Relaxed structures: P63/mmc Tb(0001) on Fm-3m ZrN(100)

7 cells of Tb(0001) on 8 of ZrN(100), with [1-100] along [011]; the film is strained by +2.9% and +1.8% in the plane and −1.6% along its normal. The learned potential PET-MAD placed the film on the substrate, for up to three pairs of terminations. DFT then relaxed up to 6 Å on each side of the interface, with the rest of the substrate held and the rest of the film rigid, and the same atoms of each slab alone.

The interface (N48Tb35Zr48), relaxed in r2SCAN+rVV10:
131
Lattice="-6.4773 0 0 -3.2387 -12.9546 0 0 0 38.4" pbc="T T F"
N -6.473 -9.715 6.545
N -3.234 -9.715 6.545
N -6.473 -6.476 6.545
N -3.234 -6.476 6.545
N -6.473 -3.238 6.545
N -3.234 -3.238 6.545
N -6.473 0.001 6.545
N -3.234 0.001 6.545
Zr -8.095 -11.335 6.749
Zr -4.856 -11.335 6.749
Zr -8.095 -8.096 6.749
Zr -4.856 -8.096 6.749
Zr -4.856 -4.857 6.749
Zr -1.618 -4.857 6.749
Zr -4.856 -1.619 6.749
Zr -1.618 -1.619 6.749
N -8.095 -11.336 8.9
N -4.856 -11.336 8.9
Zr -6.478 -9.717 8.933
Zr -3.239 -9.717 8.933
N -8.095 -8.097 8.9
N -4.856 -8.097 8.9
Zr -6.478 -6.478 8.933
Zr -3.239 -6.478 8.933
N -4.856 -4.859 8.9
N -1.617 -4.859 8.9
Zr -6.478 -3.24 8.933
Zr -3.239 -3.24 8.933
N -4.856 -1.62 8.9
N -1.617 -1.62 8.9
Zr -3.239 -0.001 8.933
Zr -0.001 -0.001 8.933
Zr -8.097 -11.335 11.21
Zr -4.858 -11.335 11.21
N -6.477 -9.716 11.21
N -3.239 -9.716 11.21
Zr -8.097 -8.097 11.21
Zr -4.858 -8.097 11.21
N -6.477 -6.477 11.21
N -3.239 -6.477 11.21
Zr -4.858 -4.858 11.21
Zr -1.619 -4.858 11.21
N -6.477 -3.239 11.21
N -3.239 -3.239 11.21
Zr -4.858 -1.619 11.21
Zr -1.619 -1.619 11.21
N -3.239 0 11.21
N 0 0 11.21
N -8.097 -11.335 13.5
N -4.858 -11.335 13.5
Zr -6.477 -9.716 13.5
Zr -3.239 -9.716 13.5
N -8.097 -8.097 13.5
N -4.858 -8.097 13.5
Zr -6.477 -6.477 13.5
Zr -3.239 -6.477 13.5
N -4.858 -4.858 13.5
N -1.619 -4.858 13.5
Zr -6.477 -3.239 13.5
Zr -3.239 -3.239 13.5
N -4.858 -1.619 13.5
N -1.619 -1.619 13.5
Zr -3.239 0 13.5
Zr 0 0 13.5
N -9.714 -12.951 15.788
N -6.478 -12.95 15.801
Zr -8.092 -11.328 15.808
Zr -4.858 -11.333 15.825
N -6.478 -9.716 15.811
N -3.235 -9.715 15.81
Zr -8.096 -8.095 15.829
Zr -4.858 -8.097 15.829
N -6.473 -6.476 15.81
N -3.24 -6.477 15.812
Zr -4.853 -4.865 15.807
Zr -1.62 -4.86 15.825
N -6.475 -3.242 15.788
N -3.239 -3.243 15.802
Zr -4.856 -1.618 15.803
Zr -1.619 -1.619 15.755
Zr -6.472 -3.224 18.002
Zr -3.238 -3.205 18.026
Zr -6.473 -0.015 18.002
Zr -3.239 -0.031 18.026
N -4.855 -11.398 18.113
N -8.091 -11.32 18.092
Zr -6.472 -9.729 18.063
Zr -3.236 -9.726 18.064
N -8.095 -8.062 18.107
N -4.857 -8.13 18.108
Zr -6.476 -6.468 18.065
Zr -3.233 -6.463 18.062
N -4.852 -4.873 18.092
N -1.616 -4.795 18.113
N -1.613 -1.619 18.055
N -4.865 -1.618 18.158
Tb -4.823 -11.851 20.61
Tb -8.084 -11.18 20.588
Tb -4.869 -8.38 20.596
Tb -8.108 -7.815 20.598
Tb -4.843 -5.013 20.589
Tb -1.582 -4.346 20.608
Tb -5.038 -1.618 20.613
Tb -2.79 -1.613 23.314
Tb -2.945 -9.142 23.538
Tb -6.182 -7.04 23.536
Tb -9.301 -12.726 23.569
Tb -6.171 -10.738 23.56
Tb -2.931 -5.442 23.563
Tb -6.066 -3.458 23.567
Tb -5.015 -12.717 26.288
Tb -8.254 -10.866 26.288
Tb -5.015 -9.015 26.288
Tb -8.254 -7.165 26.288
Tb -5.015 -5.314 26.288
Tb -1.777 -3.463 26.288
Tb -5.015 -1.613 26.288
Tb -9.342 -12.72 29.102
Tb -6.103 -10.869 29.102
Tb -2.865 -9.018 29.102
Tb -6.103 -7.168 29.102
Tb -2.865 -5.317 29.102
Tb -6.103 -3.466 29.102
Tb -2.865 -1.616 29.102
Tb -5.011 -12.729 31.793
Tb -8.249 -10.878 31.793
Tb -5.011 -9.027 31.793
Tb -8.249 -7.177 31.793
Tb -5.011 -5.326 31.793
Tb -1.772 -3.475 31.793
Tb -5.011 -1.625 31.793

The strained slab of P63/mmc Tb(0001) alone (Tb35), relaxed in r2SCAN+rVV10:
35
Lattice="-6.4773 0 0 -3.2387 -12.9546 0 0 0 25.6" pbc="T T F"
Tb -5.023 -12.727 7.294
Tb -8.262 -10.877 7.294
Tb -5.023 -9.026 7.294
Tb -8.262 -7.175 7.294
Tb -5.023 -5.325 7.294
Tb -1.785 -3.474 7.294
Tb -5.023 -1.623 7.294
Tb -9.354 -12.719 9.986
Tb -6.116 -10.868 9.986
Tb -2.877 -9.018 9.986
Tb -6.116 -7.167 9.986
Tb -2.877 -5.316 9.986
Tb -6.116 -3.466 9.986
Tb -2.877 -1.615 9.986
Tb -5.027 -12.716 12.8
Tb -8.266 -10.865 12.8
Tb -5.027 -9.015 12.8
Tb -8.266 -7.164 12.8
Tb -5.027 -5.313 12.8
Tb -1.789 -3.463 12.8
Tb -5.027 -1.612 12.8
Tb -9.354 -12.719 15.615
Tb -6.115 -10.869 15.615
Tb -2.877 -9.018 15.615
Tb -6.115 -7.167 15.615
Tb -2.877 -5.317 15.615
Tb -6.115 -3.466 15.615
Tb -2.877 -1.615 15.615
Tb -5.023 -12.728 18.306
Tb -8.262 -10.878 18.306
Tb -5.023 -9.027 18.306
Tb -8.262 -7.176 18.306
Tb -5.023 -5.326 18.306
Tb -1.784 -3.475 18.306
Tb -5.023 -1.624 18.306
